Relaxed surfaces of RaLa2O4 (Pnma)

Miller indices refer to the conventional cell with roughly a = 10.9 Å, b = 3.7 Å, c = 12.8 Å. A slab's termination, or an adsorbate's site, needn't be the most stable one. Unless it was free, the lattice is the bulk crystal's, which may come from another functional.

A (001) slab (8 La, 16 O and 4 Ra atoms), relaxed in r2SCAN:
28
Lattice="3.7245 0 0 0 10.9172 0 0 0 27.8348" pbc="T T F"
O 2.793 10.796 8.328
Ra 2.793 8.347 9
O 0.931 3.193 9.151
La 0.931 0.812 9.314
La 2.793 4.549 9.378
O 0.931 6.268 9.566
O 0.931 9.45 10.658
O 2.793 1.255 11.113
O 2.793 4.8 11.615
La 0.931 6.447 12.113
La 2.793 10.128 12.302
Ra 0.931 2.749 12.505
O 2.793 7.757 12.932
O 0.931 10.757 13.64
O 0.931 5.298 14.195
O 2.793 2.298 14.903
Ra 0.931 8.208 15.33
La 2.793 4.669 15.533
La 0.931 0.989 15.721
O 2.793 10.259 16.22
O 2.793 6.714 16.721
O 0.931 3.992 17.177
O 0.931 0.809 18.269
La 0.931 6.271 18.52
La 2.793 10.007 18.456
O 0.931 8.651 18.684
Ra 2.793 2.888 18.835
O 2.793 5.337 19.507

A (100) slab (16 La, 32 O and 8 Ra atoms), relaxed in r2SCAN:
56
Lattice="7.4489 0 0 0 12.7609 0 0 0 26.8491" pbc="T T F"
Ra 4.537 7.688 8.112
Ra 6.816 1.901 8.164
O 4.616 5.167 8.416
O 0.748 4.074 8.586
O 0.791 0.124 9.355
O 4.83 0.114 9.422
La 2.656 4.751 9.688
La 2.796 11.505 9.811
La 6.448 4.994 9.894
O 2.839 7.194 9.902
O 6.379 7.391 9.911
La 6.5 11.261 10.006
O 4.529 9.907 10.198
O 1.041 10.128 10.571
O 6.483 2.643 10.721
O 2.809 2.814 11.136
La 0.959 7.828 11.239
O 0.907 5.435 11.443
La 4.664 1.414 11.523
La 0.938 1.458 11.571
La 4.627 7.811 11.617
O 4.718 5.457 11.657
O 2.777 12.534 11.845
O 6.535 12.417 11.965
O 2.709 8.417 12.978
O 6.527 8.563 12.984
Ra 2.784 4.575 13.303
Ra 0.951 10.825 13.364
Ra 6.498 4.445 13.485
Ra 4.665 10.955 13.546
O 4.74 2.037 13.871
O 0.922 2.183 13.865
O 0.914 6.036 14.884
O 4.672 6.154 15.004
La 2.821 1.431 15.232
O 2.731 11.837 15.193
La 2.785 7.795 15.326
La 6.511 7.838 15.278
O 6.542 11.816 15.406
La 6.49 1.448 15.61
O 4.64 9.194 15.713
O 0.966 9.023 16.128
O 6.407 3.748 16.278
O 2.92 3.527 16.651
La 0.949 4.881 16.843
O 4.61 0.813 16.947
O 1.07 1.01 16.938
La 4.653 5.124 17.038
La 1.001 11.374 16.955
La 4.793 11.131 17.161
O 2.619 6.494 17.427
O 6.658 6.504 17.494
O 6.701 10.455 18.264
O 2.832 11.548 18.433
Ra 2.912 1.307 18.738
Ra 0.633 8.281 18.686

A (201) slab (24 La, 48 O and 12 Ra atoms), relaxed in r2SCAN:
84
Lattice="3.7245 0 0 0 27.7587 0 0 0 32.8703" pbc="T T F"
O 2.87 26.399 8.36
La 1.007 25.333 9.213
Ra 2.869 0.929 9.555
O 2.852 10.009 9.747
O 1.004 6.32 10.039
O 1.005 3.151 10.065
La 2.866 4.812 10.11
Ra 0.984 12.058 10.128
O 1.016 14.571 10.327
La 0.999 8.637 10.466
O 2.876 18.109 10.628
O 2.87 24.446 10.664
O 1.007 27.032 10.772
La 2.876 15.75 11.131
La 1.013 18.964 11.68
O 2.863 8.14 12.038
Ra 1.012 22.783 12.203
O 2.867 4.404 12.323
O 2.869 1.215 12.416
La 2.871 26.404 12.402
O 1.004 11.119 12.546
La 1.006 2.585 12.6
O 1.014 16.906 12.608
O 2.874 20.581 12.576
O 2.874 14.33 13.106
Ra 1.004 6.39 13.253
La 2.867 9.983 13.692
O 2.871 24.372 13.669
La 1.011 13.277 14.006
O 1.008 26.726 14.057
Ra 2.877 16.804 14.642
O 1.004 9.021 14.898
O 1.005 2.917 14.96
La 2.873 20.644 15.032
O 1.011 22.176 15.114
O 2.869 11.896 15.209
O 1.012 18.975 15.24
La 1.009 24.608 15.275
O 2.867 6.353 15.361
Ra 2.869 0.491 15.623
O 1.009 14.732 15.903
La 2.867 4.08 16.1
La 1.005 7.427 16.652
O 2.871 24.532 16.857
Ra 1.006 11.015 17.133
O 1.005 5.154 17.39
La 2.87 14.657 17.485
O 2.874 20.291 17.523
O 1.007 27.368 17.547
O 2.874 17.09 17.648
La 1.011 18.621 17.731
O 2.868 8.59 17.793
O 2.868 2.484 17.853
Ra 1.011 22.462 18.119
O 2.87 12.539 18.701
La 2.871 25.989 18.752
La 1.005 1.524 19.061
O 1.009 14.892 19.092
Ra 2.868 5.118 19.498
O 1.01 24.939 19.656
O 2.868 0.39 20.209
La 2.869 8.92 20.153
O 1.011 18.684 20.187
O 2.873 22.361 20.153
O 1.007 10.29 20.338
O 1.006 7.102 20.43
La 1.009 12.859 20.356
Ra 2.877 16.48 20.558
O 1.004 3.368 20.715
La 2.873 20.302 21.081
La 1.011 23.516 21.63
O 2.869 12.231 21.984
O 1.008 14.818 22.098
O 1.011 21.157 22.133
La 2.866 2.869 22.286
O 2.874 24.695 22.435
La 1.005 6.692 22.643
Ra 2.86 27.208 22.627
O 2.868 5.185 22.716
O 2.868 8.353 22.687
O 1 1.498 23.006
Ra 1.007 10.573 23.201
La 2.869 13.928 23.546
O 1.007 12.86 24.398

A (101) slab (32 La, 64 O and 16 Ra atoms), relaxed in r2SCAN:
112
Lattice="7.4489 0 0 0 16.7936 0 0 0 33.2054" pbc="T T F"
O 0.98 1.716 7.689
O 4.704 1.657 7.738
La 2.844 2.658 8.602
La 6.564 2.659 8.601
Ra 4.704 15.997 8.734
Ra 0.98 16.071 8.696
O 2.876 13.85 8.908
O 6.534 13.85 8.908
La 4.705 12.751 9.955
La 0.981 12.921 10.02
O 0.979 3.59 10.134
O 4.703 3.563 10.12
O 2.777 1.047 10.199
O 6.632 1.047 10.198
O 4.705 10.381 10.26
O 0.98 10.449 10.415
La 2.834 9.039 10.809
La 6.576 9.038 10.809
O 0.98 15.175 11.149
O 0.981 7.41 11.273
O 4.704 7.414 11.3
O 4.705 15.711 11.311
Ra 2.848 5.138 11.431
Ra 6.556 5.135 11.434
O 6.492 12.749 11.696
O 2.919 12.75 11.697
La 4.705 1.438 11.766
La 0.98 1.58 11.797
La 2.846 15.013 12.608
La 6.564 15.012 12.608
O 2.836 9.266 13.077
O 6.575 9.266 13.076
O 2.81 0.688 13.276
O 6.6 0.685 13.275
O 4.708 3.449 13.311
O 0.978 3.508 13.276
Ra 0.98 11.483 13.275
Ra 4.706 11.483 13.327
La 0.981 7.669 13.841
La 4.705 7.678 13.838
O 2.847 6.22 14.029
O 6.563 6.221 14.029
O 4.705 14.592 14.142
O 0.981 14.664 14.153
La 2.851 3.905 14.824
La 6.56 3.909 14.828
O 2.829 12.159 15.322
O 6.582 12.157 15.31
Ra 0.98 0.31 15.466
Ra 4.706 0.315 15.467
O 0.986 8.651 15.977
O 4.699 8.663 15.976
La 0.978 13.54 16.217
La 4.707 13.546 16.229
O 0.99 4.686 16.379
O 4.696 4.691 16.375
O 2.852 2.219 16.528
O 6.558 2.225 16.525
La 2.841 10.158 16.675
La 6.57 10.164 16.686
O 2.849 15.041 16.927
O 6.562 15.053 16.927
Ra 2.842 6.596 17.437
Ra 6.568 6.601 17.438
O 0.966 11.547 17.594
O 4.719 11.546 17.581
La 0.988 3.002 18.075
La 4.697 3.006 18.079
O 6.567 9.04 18.751
O 2.843 9.112 18.762
O 0.985 0.689 18.875
O 4.701 0.691 18.875
La 2.843 16.026 19.066
La 6.567 16.035 19.063
O 6.57 3.403 19.627
O 2.84 3.461 19.592
O 0.948 6.226 19.629
O 4.738 6.222 19.628
Ra 2.842 12.221 19.577
Ra 6.567 12.222 19.628
O 0.973 14.439 19.828
O 4.712 14.438 19.827
La 0.984 8.693 20.296
La 4.702 8.692 20.296
La 6.568 5.33 21.107
La 2.843 5.473 21.138
O 1.056 10.955 21.207
O 4.629 10.954 21.207
Ra 0.991 1.776 21.47
Ra 4.7 1.773 21.472
O 2.843 7.994 21.593
O 2.844 16.29 21.603
O 6.567 16.294 21.631
O 6.568 8.53 21.754
La 0.972 14.666 22.095
La 4.714 14.665 22.095
O 6.567 13.256 22.489
O 2.843 13.324 22.644
O 0.916 5.863 22.705
O 4.771 5.864 22.705
O 2.844 3.347 22.784
O 6.569 3.321 22.77
La 6.567 10.784 22.884
La 2.843 10.953 22.949
O 1.014 9.854 23.996
O 4.672 9.855 23.996
Ra 6.568 7.634 24.208
Ra 2.844 7.708 24.17
La 0.984 4.252 24.302
La 4.704 4.252 24.302
O 6.568 5.195 25.215
O 2.844 5.254 25.166
